Relaxed structures: P-3m1 Ta2C(0001) on Ima2 Ca2Al2O5(110)

10 cells of Ta2C(0001) on 2 of Ca2Al2O5(110), with [5-4-10] along [1-1-1]; the film is strained by −1.0% and −3.0% in the plane and +1.5% along its normal. The learned potential PET-MAD placed the film on the substrate, for up to three pairs of terminations. DFT then relaxed up to 6 Å on each side of the interface, with the rest of the substrate held and the rest of the film rigid, and the same atoms of each slab alone.

The interface (32 Al, 30 C, 32 Ca, 80 O and 60 Ta atoms), relaxed in r2SCAN+rVV10:
234
Lattice="-2.6071 7.6774 0 -10.4283 0 0 0 0 48" pbc="T T F"
O -10.393 2.185 6.673
O -5.082 2.27 6.773
Ca -7.088 1.222 6.94
Ca -3.099 1.309 7.057
Al -10.337 0.573 7.183
O -11.585 7.491 7.789
O -3.831 7.471 7.883
O -9.04 7.233 7.999
Al -10.734 3.255 8.067
Al -5.371 3.307 8.129
O -10.54 4.955 8.1
O -6.425 7.331 8.113
O -4.974 4.983 8.175
Ca -7.726 5.465 8.305
O -2.059 3.001 8.372
O -7.153 3.1 8.392
Ca -2.574 5.311 8.458
Al -10.364 6.591 9.006
Al -5.143 6.596 9.081
O -9.811 2.605 9.455
O -4.553 2.6 9.572
Ca -5.238 0.393 9.782
Al -8.034 2.541 9.847
Al -2.801 2.521 9.941
Ca -10.419 0.449 10.02
O -7.707 0.859 10.128
O -11.701 6.123 10.245
O -2.332 0.898 10.273
O -9.091 5.987 10.303
O -6.446 6.002 10.329
O -3.833 6.101 10.312
O -7.753 3.698 11.137
O -2.48 3.79 11.101
Ca -10.394 4.21 11.143
Ca -5.186 4.202 11.167
Al -7.775 5.643 11.582
Al -2.547 5.69 11.618
O -5.098 0 12.047
Ca -10.372 7.187 11.996
Ca -5.245 7.177 12.042
O -12.864 7.638 12.127
O -11.688 5.337 12.927
O -9.081 5.346 12.903
O -6.474 5.337 12.927
O -3.867 5.346 12.903
O -10.302 2.938 13.137
O -5.088 2.938 13.137
Al -10.634 1.226 13.239
Al -5.42 1.226 13.239
O -7.176 1.109 13.55
O -1.962 1.109 13.55
Ca -7.805 3.332 13.463
Ca -2.591 3.332 13.463
Al -10.378 4.732 14.126
Al -5.164 4.732 14.126
O -9.783 0.677 14.701
O -4.569 0.677 14.701
Ca -7.805 6.133 14.788
Ca -2.591 6.133 14.788
Al -8.027 0.561 15.012
Al -2.813 0.561 15.012
O -10.302 6.526 15.114
O -5.088 6.526 15.114
O -11.688 4.127 15.324
O -9.081 4.118 15.348
O -6.474 4.127 15.324
O -3.867 4.118 15.348
O -7.695 1.784 16.215
O -2.481 1.784 16.215
Ca -10.412 2.295 16.228
Ca -5.198 2.295 16.228
Al -7.771 3.786 16.65
Al -2.557 3.786 16.65
Ca -10.412 5.276 17.072
Ca -5.198 5.276 17.072
O -7.695 5.787 17.085
O -2.481 5.787 17.085
O -6.474 3.445 17.975
O -1.26 3.445 17.975
O -9.081 3.454 17.951
O -3.867 3.454 17.951
O -10.302 1.045 18.185
O -5.088 1.045 18.185
Al -8.027 7.01 18.287
Al -2.813 7.01 18.287
Ca -7.805 1.439 18.511
Ca -2.591 1.439 18.511
O -9.783 6.894 18.598
O -4.569 6.894 18.598
Al -10.378 2.839 19.174
Al -5.164 2.839 19.174
O -12.39 6.462 19.749
O -7.176 6.462 19.749
Ca -7.805 4.24 19.836
Ca -2.591 4.24 19.836
Al -10.634 6.346 20.06
Al -5.42 6.346 20.06
O -10.302 4.633 20.162
O -5.088 4.633 20.162
O -9.081 2.225 20.396
O -6.474 2.234 20.372
O -3.867 2.225 20.396
O -1.26 2.234 20.372
O -10.306 7.595 21.227
Ca -10.438 0.363 21.326
Ca -5.188 0.401 21.279
O -5.084 7.56 21.265
Al -7.773 1.895 21.7
Al -2.556 1.916 21.727
Ca -10.405 3.363 22.092
Ca -5.171 3.377 22.125
O -7.721 3.845 22.123
O -2.544 3.814 22.11
O -6.486 1.552 23.02
O -3.886 1.559 22.994
O -1.213 1.603 22.998
O -9.071 1.542 23.065
O -2.4 6.591 23.098
O -7.775 6.729 23.157
Al -8.053 5.034 23.33
Al -2.741 4.933 23.391
Ca -10.505 7.139 23.404
Ca -5.216 7.246 23.531
O -9.791 4.925 23.765
O -4.461 4.984 23.972
Al -5.206 0.962 24.229
Al -10.416 1.145 24.345
O -7.135 4.498 24.802
O -1.915 4.407 24.916
Ca -7.781 2.253 24.958
Al -5.437 4.221 25.221
Al -10.597 4.296 25.224
O -6.644 0.216 25.326
O -3.956 0.185 25.267
O -1.338 0.414 25.254
Ca -2.758 2.089 25.312
O -5.188 2.543 25.258
O -9.197 0.044 25.362
O -10.086 2.66 25.374
Ca -3.075 6.277 25.849
Ca -7.76 6.309 25.98
Al -10.509 7.299 26.419
O -10.097 5.506 26.474
O -5.042 5.041 26.768
Ta -9.985 5.558 28.631
Ta -4.778 5.569 28.614
Ta -2.147 0.947 28.825
Ta -7.359 0.968 28.846
Ta -4.759 2.428 28.784
Ta -9.975 2.475 28.784
Ta -7.414 4.011 28.831
Ta -2.158 4.019 28.812
Ta -12.56 7.111 28.855
Ta -7.368 7.105 28.92
C -10.847 4.022 30.013
C -5.628 4.021 29.983
C -3.028 5.559 30.036
C -5.62 0.97 30.1
C -0.415 0.966 30.06
C -8.253 2.499 30.071
C -3.027 2.484 30.051
C -8.254 5.553 30.066
C -10.827 7.08 30.065
C -5.614 7.095 30.079
Ta -9.104 0.957 31.325
Ta -3.881 0.958 31.345
Ta -6.501 2.497 31.327
Ta -1.284 2.491 31.313
Ta -9.123 4.029 31.303
Ta -3.898 4.033 31.278
Ta -11.702 5.55 31.297
Ta -6.477 5.547 31.308
Ta -9.105 7.085 31.323
Ta -3.882 7.087 31.314
Ta -7.334 0.959 33.774
Ta -2.12 0.959 33.774
Ta -9.941 2.494 33.774
Ta -4.727 2.494 33.774
Ta -7.334 4.03 33.774
Ta -2.12 4.03 33.774
Ta -9.941 5.565 33.774
Ta -4.727 5.565 33.774
Ta -12.548 7.101 33.774
Ta -7.334 7.101 33.774
C -5.594 0.958 35.053
C -0.38 0.958 35.053
C -8.201 2.493 35.053
C -2.987 2.493 35.053
C -10.809 4.029 35.053
C -5.594 4.029 35.053
C -8.201 5.564 35.053
C -2.987 5.564 35.053
C -10.809 7.1 35.053
C -5.594 7.1 35.053
Ta -9.069 0.958 36.331
Ta -3.855 0.958 36.331
Ta -6.462 2.493 36.331
Ta -1.248 2.493 36.331
Ta -9.069 4.029 36.331
Ta -3.855 4.029 36.331
Ta -11.677 5.564 36.331
Ta -6.462 5.564 36.331
Ta -9.069 7.1 36.331
Ta -3.855 7.1 36.331
Ta -7.308 0.96 38.761
Ta -2.094 0.96 38.761
Ta -9.915 2.495 38.761
Ta -4.701 2.495 38.761
Ta -7.308 4.031 38.761
Ta -2.094 4.031 38.761
Ta -9.915 5.566 38.761
Ta -4.701 5.566 38.761
Ta -12.523 7.102 38.761
Ta -7.308 7.102 38.761
C -5.568 0.959 40.046
C -0.354 0.959 40.046
C -8.175 2.494 40.046
C -2.961 2.494 40.046
C -10.782 4.029 40.046
C -5.568 4.029 40.046
C -8.175 5.565 40.046
C -2.961 5.565 40.046
C -10.782 7.101 40.046
C -5.568 7.101 40.046
Ta -9.044 0.957 41.34
Ta -3.83 0.957 41.34
Ta -6.437 2.492 41.34
Ta -1.223 2.492 41.34
Ta -9.044 4.028 41.34
Ta -3.83 4.028 41.34
Ta -11.652 5.563 41.34
Ta -6.437 5.563 41.34
Ta -9.044 7.099 41.34
Ta -3.83 7.099 41.34

The strained slab of P-3m1 Ta2C(0001) alone (30 C and 60 Ta atoms), relaxed in r2SCAN+rVV10:
90
Lattice="-2.6071 7.6774 0 -10.4283 0 0 0 0 25.6" pbc="T T F"
Ta -7.481 0.906 6.556
Ta -2.267 0.906 6.556
Ta -10.088 2.442 6.556
Ta -4.874 2.442 6.556
Ta -7.481 3.977 6.556
Ta -2.267 3.977 6.556
Ta -10.088 5.513 6.556
Ta -4.874 5.513 6.556
Ta -12.695 7.048 6.556
Ta -7.481 7.048 6.556
C -5.743 0.903 7.8
C -0.529 0.903 7.8
C -8.35 2.438 7.8
C -3.136 2.438 7.8
C -10.957 3.974 7.8
C -5.743 3.974 7.8
C -8.35 5.509 7.8
C -3.136 5.509 7.8
C -10.957 7.045 7.8
C -5.743 7.045 7.8
Ta -9.219 0.901 9.055
Ta -4.004 0.901 9.055
Ta -6.611 2.437 9.055
Ta -1.397 2.437 9.055
Ta -9.219 3.972 9.055
Ta -4.004 3.972 9.055
Ta -11.825 5.508 9.055
Ta -6.611 5.508 9.055
Ta -9.218 7.043 9.055
Ta -4.004 7.043 9.055
Ta -7.44 0.906 11.522
Ta -2.226 0.906 11.522
Ta -10.047 2.442 11.522
Ta -4.833 2.442 11.522
Ta -7.44 3.977 11.522
Ta -2.226 3.977 11.522
Ta -10.047 5.513 11.522
Ta -4.833 5.513 11.522
Ta -12.654 7.048 11.522
Ta -7.44 7.048 11.522
C -5.7 0.905 12.8
C -0.486 0.905 12.8
C -8.308 2.441 12.8
C -3.093 2.441 12.8
C -10.915 3.976 12.8
C -5.7 3.976 12.8
C -8.308 5.512 12.8
C -3.093 5.512 12.8
C -10.915 7.047 12.8
C -5.7 7.047 12.8
Ta -9.176 0.905 14.078
Ta -3.962 0.905 14.078
Ta -6.569 2.441 14.078
Ta -1.354 2.441 14.078
Ta -9.176 3.976 14.078
Ta -3.961 3.976 14.078
Ta -11.783 5.512 14.078
Ta -6.568 5.512 14.078
Ta -9.176 7.047 14.078
Ta -3.962 7.047 14.078
Ta -7.415 0.907 16.509
Ta -2.2 0.907 16.509
Ta -10.022 2.443 16.509
Ta -4.807 2.443 16.509
Ta -7.414 3.978 16.509
Ta -2.2 3.978 16.509
Ta -10.022 5.514 16.509
Ta -4.807 5.514 16.509
Ta -12.629 7.049 16.509
Ta -7.414 7.049 16.509
C -5.674 0.906 17.794
C -0.46 0.906 17.794
C -8.281 2.441 17.794
C -3.067 2.441 17.794
C -10.888 3.977 17.794
C -5.674 3.977 17.794
C -8.281 5.512 17.794
C -3.067 5.512 17.794
C -10.888 7.048 17.794
C -5.674 7.048 17.794
Ta -9.151 0.904 19.087
Ta -3.936 0.904 19.087
Ta -6.543 2.44 19.087
Ta -1.329 2.44 19.087
Ta -9.151 3.975 19.087
Ta -3.936 3.975 19.087
Ta -11.758 5.511 19.087
Ta -6.543 5.511 19.087
Ta -9.151 7.046 19.087
Ta -3.936 7.046 19.087
